Relaxed surfaces of TiBe (Pm-3m)

Miller indices refer to the conventional cell with roughly a = 2.9 Å. A slab's termination, or an adsorbate's site, needn't be the most stable one. Unless it was free, the lattice is the bulk crystal's, which may come from another functional.

A (110) slab (5 Be and 5 Ti atoms), relaxed in r2SCAN:
10
Lattice="2.9278 0 0 0 4.1405 0 0 0 22.9811" pbc="T T F"
Ti 0 0 7.241
Be 1.464 2.07 7.461
Be 1.464 0 9.333
Ti 0 2.07 9.455
Ti 0 0 11.491
Be 1.464 2.07 11.491
Ti 0 2.07 13.526
Be 1.464 0 13.648
Be 1.464 2.07 15.52
Ti 0 0 15.74

A (110) slab with CO added as an adsorbate (20 Be, 1 C, 1 O and 20 Ti atoms), relaxed in r2SCAN with the first 24 atoms held:
42
Lattice="5.8556 4.1405 0 -5.8556 4.1405 0 0 0 22.9811" pbc="T T F"
Ti 0 0 5.991
Ti -2.928 4.141 5.991
Ti 0 4.141 5.991
Ti 2.928 4.141 5.991
Be -1.464 2.07 6.211
Be 1.464 2.07 6.211
Be -1.464 6.211 6.211
Be 1.464 6.211 6.211
Be -4.392 4.141 8.083
Be -1.464 4.141 8.083
Be 1.464 4.141 8.083
Be 4.392 4.141 8.083
Ti -2.928 2.07 8.205
Ti 0 2.07 8.205
Ti 2.928 2.07 8.205
Ti 0 6.211 8.205
Ti 0 0 10.241
Be -1.464 2.07 10.241
Be 1.464 2.07 10.241
Ti -2.928 4.141 10.241
Ti 0 4.141 10.241
Ti 2.928 4.141 10.241
Be -1.464 6.211 10.241
Be 1.464 6.211 10.241
Ti -2.908 2.075 12.224
Be 1.404 4.186 12.25
Be -4.433 4.097 12.346
Be -1.401 4.112 12.255
Ti -2.944 6.196 12.283
Be 4.449 4.153 12.368
Ti -0.03 6.203 12.359
Ti 0.081 2.092 12.468
Ti 2.782 4.041 14.203
Be 1.578 6.175 14.229
Be -1.664 2.01 14.298
Ti -2.807 4.232 14.282
Be -1.452 6.334 14.386
Ti 0.01 4.106 14.508
Ti 0.067 0.118 14.566
C -0.067 2.144 14.751
Be 1.603 1.885 15.033
O -4.142 4.493 15.558

A (110) slab with CO added as an adsorbate (20 Be, 1 C, 1 O and 20 Ti atoms), relaxed in r2SCAN with the first 24 atoms held:
42
Lattice="5.8556 4.1405 0 -5.8556 4.1405 0 0 0 22.9811" pbc="T T F"
Ti 0 0 5.991
Ti -2.928 4.141 5.991
Ti 0 4.141 5.991
Ti 2.928 4.141 5.991
Be -1.464 2.07 6.211
Be 1.464 2.07 6.211
Be -1.464 6.211 6.211
Be 1.464 6.211 6.211
Be -4.392 4.141 8.083
Be -1.464 4.141 8.083
Be 1.464 4.141 8.083
Be 4.392 4.141 8.083
Ti -2.928 2.07 8.205
Ti 0 2.07 8.205
Ti 2.928 2.07 8.205
Ti 0 6.211 8.205
Ti 0 0 10.241
Be -1.464 2.07 10.241
Be 1.464 2.07 10.241
Ti -2.928 4.141 10.241
Ti 0 4.141 10.241
Ti 2.928 4.141 10.241
Be -1.464 6.211 10.241
Be 1.464 6.211 10.241
Ti -2.929 6.208 12.235
Ti 2.929 6.208 12.235
Be -1.401 4.173 12.32
Be 1.401 4.173 12.32
Ti 0 6.205 12.338
Ti 0 2.123 12.359
Be -4.459 4.168 12.383
Be 4.459 4.168 12.383
Be -1.563 1.788 14.246
Be 1.563 1.788 14.246
Ti -2.847 4.004 14.275
Ti 2.847 4.004 14.275
Be -1.565 6.102 14.295
Be 1.565 6.102 14.295
Ti 0 4.077 14.637
Ti 0 8.172 14.572
C 0 1.811 15.155
O 0 2.849 16.042

A (110) slab (20 Be and 20 Ti atoms), relaxed in r2SCAN with the first 24 atoms held:
40
Lattice="5.8556 4.1405 0 -5.8556 4.1405 0 0 0 22.9811" pbc="T T F"
Ti 0 0 5.991
Ti -2.928 4.141 5.991
Ti 0 4.141 5.991
Ti 2.928 4.141 5.991
Be -1.464 2.07 6.211
Be 1.464 2.07 6.211
Be -1.464 6.211 6.211
Be 1.464 6.211 6.211
Be -4.392 4.141 8.083
Be -1.464 4.141 8.083
Be 1.464 4.141 8.083
Be 4.392 4.141 8.083
Ti -2.928 2.07 8.205
Ti 0 2.07 8.205
Ti 2.928 2.07 8.205
Ti 0 6.211 8.205
Ti 0 0 10.241
Be -1.464 2.07 10.241
Be 1.464 2.07 10.241
Ti -2.928 4.141 10.241
Ti 0 4.141 10.241
Ti 2.928 4.141 10.241
Be -1.464 6.211 10.241
Be 1.464 6.211 10.241
Ti -2.928 2.077 12.272
Ti 0 2.078 12.271
Ti 2.928 2.077 12.272
Ti 0 6.217 12.271
Be -4.398 4.153 12.401
Be -1.458 4.152 12.403
Be 1.458 4.152 12.403
Be 4.398 4.153 12.401
Be -1.459 2.022 14.263
Be 1.459 2.022 14.263
Be -1.461 6.158 14.263
Be 1.461 6.158 14.263
Ti -2.927 4.108 14.481
Ti 0 4.11 14.506
Ti 2.927 4.108 14.481
Ti 0 8.247 14.499
